Relaxed structures: Fm-3m TiC(100) on P-4m2 InGaAs2(100) [zincblende (110)]

8 cells of TiC(100) on 3 of InGaAs2(100), with [001] along [010]; the film is strained by +2.8% and −4.6% in the plane and +0.8% along its normal. The learned potential PET-MAD placed the film on the substrate, for up to three pairs of terminations. DFT then relaxed up to 6 Å on each side of the interface, with the rest of the substrate held and the rest of the film rigid, and the same atoms of each slab alone.

The interface (36 As, 48 C, 18 Ga, 18 In and 48 Ti atoms), relaxed in r2SCAN+rVV10:
168
Lattice="4.1287 0 0 0 17.7871 0 0 0 50.4" pbc="T T F"
As 2.058 4.101 7.345
As 2.058 10.031 7.345
As 2.058 15.96 7.345
In 4.123 5.509 7.983
In 4.123 11.438 7.983
In 4.123 17.367 7.983
Ga 2.066 2.978 9.544
Ga 2.066 8.907 9.544
Ga 2.066 14.836 9.544
As 0 1.605 9.591
As 0 7.534 9.591
As 0 13.463 9.591
As 2.065 4.307 11.66
In 0.001 5.923 11.683
As 2.065 10.236 11.66
In 0.001 11.852 11.683
As 2.065 16.165 11.66
In 0.001 17.781 11.683
As 0 1.602 13.732
Ga 2.064 2.965 13.732
As 0 7.531 13.732
Ga 2.064 8.893 13.732
As 0 13.46 13.732
Ga 2.064 14.823 13.732
In 0 0 15.797
As 2.064 4.327 15.797
In 0 5.929 15.797
As 2.064 10.256 15.797
In 0 11.858 15.797
As 2.064 16.185 15.797
As 0 1.602 17.861
Ga 2.064 2.965 17.861
As 0 7.531 17.861
Ga 2.064 8.893 17.861
As 0 13.46 17.861
Ga 2.064 14.823 17.861
In 0 0 19.925
As 2.064 4.327 19.925
In 0 5.929 19.925
As 2.064 10.256 19.925
In 0 11.858 19.925
As 2.064 16.185 19.925
As 0 1.602 21.99
Ga 2.064 2.965 21.99
As 0 7.531 21.99
Ga 2.064 8.893 21.99
As 0 13.46 21.99
Ga 2.064 14.823 21.99
In 0 0 24.054
As 2.064 4.327 24.054
In 0 5.929 24.054
As 2.064 10.256 24.054
In 0 11.858 24.054
As 2.064 16.185 24.054
Ga 2.159 2.82 25.974
As 0.114 7.631 26.036
Ga 2.173 8.958 26.123
Ga 1.894 14.81 26.137
As 0.066 1.513 26.179
As 3.991 13.403 26.224
As 2.376 4.358 27.876
In 0.31 5.869 27.868
As 1.586 16.244 28.163
As 2.214 10.149 28.265
In 3.666 0.111 28.427
In 0.136 11.809 28.373
Ga 2.655 3.594 30.122
Ga 2.661 8.615 30.133
Ga 0.791 15.011 30.1
As 0.573 2.03 30.211
As 0.584 7.12 30.166
As 2.882 13.419 30.174
C 2.734 4.266 32.017
C 0.665 6.49 32.053
C 2.726 8.761 32.138
C 2.785 13.121 32.126
C 0.721 15.405 32.072
C 0.667 1.985 32.185
C 0.688 10.941 32.181
C 2.756 17.587 32.191
Ti 2.741 1.939 32.324
Ti 0.672 4.249 32.288
Ti 2.735 6.483 32.29
Ti 0.668 8.804 32.319
Ti 2.752 10.934 32.309
Ti 0.71 13.097 32.311
Ti 2.779 15.423 32.293
Ti 0.694 17.573 32.299
C 0.678 4.26 34.312
C 2.74 6.482 34.315
C 0.699 13.159 34.345
C 2.765 15.37 34.337
Ti 0.681 2.023 34.415
C 2.746 2.032 34.355
Ti 2.739 4.253 34.409
Ti 0.674 6.496 34.406
C 0.678 8.711 34.355
Ti 2.742 8.721 34.422
Ti 0.688 10.942 34.429
C 2.752 10.937 34.36
Ti 2.764 13.165 34.418
Ti 0.703 15.368 34.422
C 0.692 17.587 34.36
Ti 2.755 17.58 34.424
C 0.682 2.036 36.525
C 2.746 4.26 36.511
C 0.681 6.486 36.512
C 2.747 8.705 36.523
C 0.687 10.933 36.537
C 2.757 13.156 36.526
C 0.692 15.372 36.523
C 2.752 17.598 36.537
Ti 2.749 2.035 36.556
Ti 0.682 4.26 36.551
Ti 2.747 6.482 36.551
Ti 0.682 8.705 36.557
Ti 2.752 10.935 36.559
Ti 0.69 13.156 36.56
Ti 2.756 15.372 36.561
Ti 0.689 17.597 36.557
Ti 0.686 2.037 38.703
C 2.751 2.036 38.714
C 0.686 4.26 38.714
Ti 2.75 4.26 38.703
Ti 0.686 6.484 38.703
C 2.751 6.483 38.714
C 0.686 8.706 38.714
Ti 2.75 8.707 38.703
Ti 0.686 10.93 38.703
C 2.751 10.93 38.714
C 0.686 13.153 38.714
Ti 2.75 13.154 38.703
Ti 0.686 15.377 38.703
C 2.751 15.376 38.714
C 0.686 17.6 38.714
Ti 2.75 17.601 38.703
C 0.685 2.034 40.879
Ti 2.751 2.038 40.859
Ti 0.686 4.262 40.859
C 2.75 4.258 40.879
C 0.685 6.481 40.879
Ti 2.751 6.485 40.859
Ti 0.686 8.709 40.859
C 2.75 8.704 40.879
C 0.685 10.928 40.879
Ti 2.751 10.932 40.859
Ti 0.686 13.156 40.859
C 2.75 13.151 40.879
C 0.685 15.375 40.879
Ti 2.751 15.379 40.859
Ti 0.686 17.602 40.859
C 2.75 17.598 40.879
Ti 0.687 2.035 42.965
Ti 2.751 4.259 42.965
Ti 0.687 6.482 42.965
Ti 2.751 8.706 42.965
Ti 0.687 10.929 42.965
Ti 2.751 13.152 42.965
Ti 0.687 15.376 42.965
Ti 2.751 17.599 42.965
C 2.752 2.037 43.069
C 0.687 4.26 43.069
C 2.752 6.483 43.069
C 0.687 8.707 43.069
C 2.752 10.93 43.069
C 0.687 13.154 43.069
C 2.752 15.377 43.069
C 0.687 17.6 43.069

The strained slab of Fm-3m TiC(100) alone (48 C and 48 Ti atoms), relaxed in r2SCAN+rVV10:
96
Lattice="4.1287 0 0 0 17.7871 0 0 0 24" pbc="T T F"
C 0.69 2.036 6.545
C 2.754 4.26 6.545
C 0.69 6.484 6.545
C 2.754 8.707 6.545
C 0.69 10.93 6.544
C 2.754 13.154 6.545
C 0.69 15.377 6.545
C 2.754 17.6 6.545
Ti 2.754 2.035 6.646
Ti 0.69 4.259 6.646
Ti 2.754 6.482 6.646
Ti 0.69 8.706 6.646
Ti 2.754 10.929 6.646
Ti 0.69 13.152 6.646
Ti 2.754 15.376 6.646
Ti 0.69 17.599 6.646
C 2.754 2.036 8.731
C 0.69 4.259 8.731
C 2.754 6.483 8.731
C 0.69 8.706 8.731
C 2.754 10.929 8.731
C 0.69 13.153 8.731
C 2.754 15.376 8.731
C 0.69 17.6 8.731
Ti 0.69 2.036 8.768
Ti 2.754 4.259 8.768
Ti 0.69 6.482 8.768
Ti 2.754 8.706 8.768
Ti 0.69 10.929 8.768
Ti 2.754 13.153 8.768
Ti 0.69 15.376 8.768
Ti 2.754 17.599 8.768
C 0.69 2.036 10.906
Ti 2.754 2.036 10.922
Ti 0.69 4.259 10.922
C 2.754 4.259 10.905
C 0.69 6.483 10.905
Ti 2.754 6.482 10.922
Ti 0.69 8.706 10.922
C 2.754 8.706 10.906
C 0.69 10.93 10.905
Ti 2.754 10.929 10.922
Ti 0.69 13.152 10.922
C 2.754 13.153 10.906
C 0.69 15.376 10.905
Ti 2.754 15.376 10.922
Ti 0.69 17.599 10.922
C 2.754 17.6 10.906
Ti 0.69 2.036 13.082
C 2.755 2.036 13.093
C 0.69 4.259 13.093
Ti 2.754 4.26 13.082
Ti 0.69 6.483 13.082
C 2.755 6.482 13.093
C 0.69 8.706 13.093
Ti 2.754 8.706 13.082
Ti 0.69 10.93 13.082
C 2.755 10.929 13.093
C 0.69 13.153 13.093
Ti 2.754 13.153 13.082
Ti 0.69 15.377 13.082
C 2.755 15.376 13.093
C 0.69 17.599 13.093
Ti 2.754 17.6 13.082
Ti 2.755 2.038 15.238
Ti 0.69 4.261 15.238
Ti 2.755 6.485 15.238
Ti 0.69 8.708 15.238
Ti 2.755 10.932 15.238
Ti 0.69 13.155 15.238
Ti 2.755 15.378 15.238
Ti 0.69 17.602 15.238
C 0.689 2.034 15.259
C 2.754 4.257 15.259
C 0.689 6.481 15.259
C 2.754 8.704 15.259
C 0.689 10.927 15.259
C 2.754 13.151 15.259
C 0.689 15.374 15.259
C 2.754 17.598 15.259
Ti 0.691 2.035 17.344
Ti 2.755 4.258 17.344
Ti 0.691 6.482 17.344
Ti 2.755 8.705 17.344
Ti 0.691 10.928 17.344
Ti 2.755 13.152 17.344
Ti 0.691 15.375 17.344
Ti 2.755 17.599 17.344
C 2.756 2.036 17.448
C 0.691 4.26 17.448
C 2.756 6.483 17.448
C 0.691 8.706 17.448
C 2.756 10.93 17.448
C 0.691 13.153 17.448
C 2.756 15.376 17.448
C 0.691 17.6 17.448

The interface (36 As, 48 C, 18 Ga, 18 In and 48 Ti atoms), relaxed in r2SCAN+rVV10:
168
Lattice="4.1287 0 0 0 17.7871 0 0 0 50.4" pbc="T T F"
As 4.125 1.472 7.14
As 4.125 7.401 7.14
As 4.125 13.33 7.14
Ga 2.061 2.571 7.908
Ga 2.061 8.5 7.908
Ga 2.061 14.429 7.908
In 0.001 0.029 9.374
In 0.001 5.958 9.374
In 0.001 11.887 9.374
As 2.063 4.346 9.569
As 2.063 10.274 9.569
As 2.063 16.204 9.569
As 0.002 1.565 11.545
As 0.002 7.494 11.545
As 0.002 13.423 11.545
Ga 2.066 2.944 11.611
Ga 2.066 8.873 11.611
Ga 2.066 14.802 11.611
In 0 0 13.646
As 2.064 4.327 13.646
In 0 5.929 13.646
As 2.064 10.256 13.646
In 0 11.858 13.646
As 2.064 16.185 13.646
As 0 1.602 15.711
Ga 2.064 2.965 15.711
As 0 7.531 15.711
Ga 2.064 8.893 15.711
As 0 13.46 15.711
Ga 2.064 14.823 15.711
In 0 0 17.775
As 2.064 4.327 17.775
In 0 5.929 17.775
As 2.064 10.256 17.775
In 0 11.858 17.775
As 2.064 16.185 17.775
As 0 1.602 19.839
Ga 2.064 2.965 19.839
As 0 7.531 19.839
Ga 2.064 8.893 19.839
As 0 13.46 19.839
Ga 2.064 14.823 19.839
In 0 0 21.904
As 2.064 4.327 21.904
In 0 5.929 21.904
As 2.064 10.256 21.904
In 0 11.858 21.904
As 2.064 16.185 21.904
As 0 1.602 23.968
Ga 2.064 2.965 23.968
As 0 7.531 23.968
Ga 2.064 8.893 23.968
As 0 13.46 23.968
Ga 2.064 14.823 23.968
As 2.018 4.397 25.926
In 4.108 5.968 26.032
In 4.046 17.693 25.958
As 2.147 10.288 26.068
In 0.075 11.927 26.114
As 1.99 16.122 26.061
As 3.82 1.645 27.887
Ga 1.761 2.998 27.884
As 0.271 7.509 28.137
Ga 2.352 8.855 28.087
As 4.096 13.47 28.273
Ga 1.991 14.893 28.251
As 2.098 4.077 30.011
In 4.084 5.684 29.963
In 3.369 0.482 30.125
In 0.952 11.86 30.091
As 2.964 10.116 30.267
As 1.337 16.474 30.306
C 3.178 9.673 32.242
C 3.2 0.846 32.325
C 1.14 16.351 32.33
C 3.245 5.293 32.404
C 1.145 7.464 32.375
C 1.087 11.968 32.363
C 3.181 14.148 32.402
Ti 1.13 0.874 32.543
C 1.095 3.004 32.471
Ti 3.184 3.045 32.478
Ti 1.164 5.258 32.534
Ti 3.209 7.443 32.511
Ti 1.124 9.645 32.49
Ti 3.163 11.983 32.517
Ti 1.115 14.14 32.509
Ti 3.193 16.335 32.504
C 1.125 9.703 34.541
C 1.131 0.806 34.575
Ti 3.199 0.818 34.648
Ti 1.137 3.046 34.628
C 3.192 3.042 34.591
C 1.145 5.262 34.599
Ti 3.209 5.258 34.641
Ti 1.135 7.479 34.634
C 3.201 7.488 34.572
Ti 3.186 9.706 34.637
Ti 1.114 11.923 34.626
C 3.179 11.922 34.562
C 1.121 14.156 34.573
Ti 3.186 14.156 34.632
Ti 1.13 16.383 34.635
C 3.192 16.379 34.557
C 3.196 0.811 36.747
C 3.189 9.712 36.734
C 1.123 11.93 36.745
C 1.132 16.379 36.743
Ti 1.13 0.815 36.785
C 1.13 3.036 36.769
Ti 3.199 3.038 36.775
Ti 1.133 5.262 36.783
C 3.2 5.266 36.76
C 1.133 7.491 36.755
Ti 3.196 7.486 36.779
Ti 1.127 9.709 36.779
Ti 3.189 11.93 36.778
Ti 1.125 14.152 36.776
C 3.19 14.155 36.755
Ti 3.193 16.378 36.781
C 1.13 0.815 38.941
Ti 3.194 0.816 38.93
Ti 1.13 3.039 38.93
C 3.194 3.038 38.941
C 1.13 5.262 38.941
Ti 3.194 5.263 38.93
Ti 1.13 7.486 38.93
C 3.194 7.485 38.941
C 1.13 9.709 38.941
Ti 3.194 9.709 38.93
Ti 1.13 11.933 38.93
C 3.194 11.932 38.941
C 1.13 14.156 38.941
Ti 3.194 14.156 38.93
Ti 1.13 16.38 38.93
C 3.194 16.379 38.941
Ti 1.13 0.818 41.086
C 3.193 0.813 41.106
C 1.129 3.037 41.106
Ti 3.194 3.041 41.086
Ti 1.13 5.264 41.086
C 3.193 5.26 41.106
C 1.129 7.484 41.106
Ti 3.194 7.488 41.086
Ti 1.13 9.711 41.086
C 3.193 9.707 41.106
C 1.129 11.93 41.106
Ti 3.194 11.935 41.086
Ti 1.13 14.158 41.086
C 3.193 14.154 41.106
C 1.129 16.377 41.106
Ti 3.194 16.381 41.086
Ti 3.195 0.815 43.192
Ti 1.131 3.038 43.192
Ti 3.195 5.261 43.192
Ti 1.131 7.485 43.192
Ti 3.195 9.708 43.192
Ti 1.131 11.931 43.192
Ti 3.195 14.155 43.192
Ti 1.131 16.378 43.192
C 1.131 0.816 43.296
C 3.195 3.039 43.296
C 1.131 5.262 43.296
C 3.195 7.486 43.296
C 1.131 9.709 43.296
C 3.195 11.933 43.296
C 1.131 14.156 43.296
C 3.195 16.379 43.296
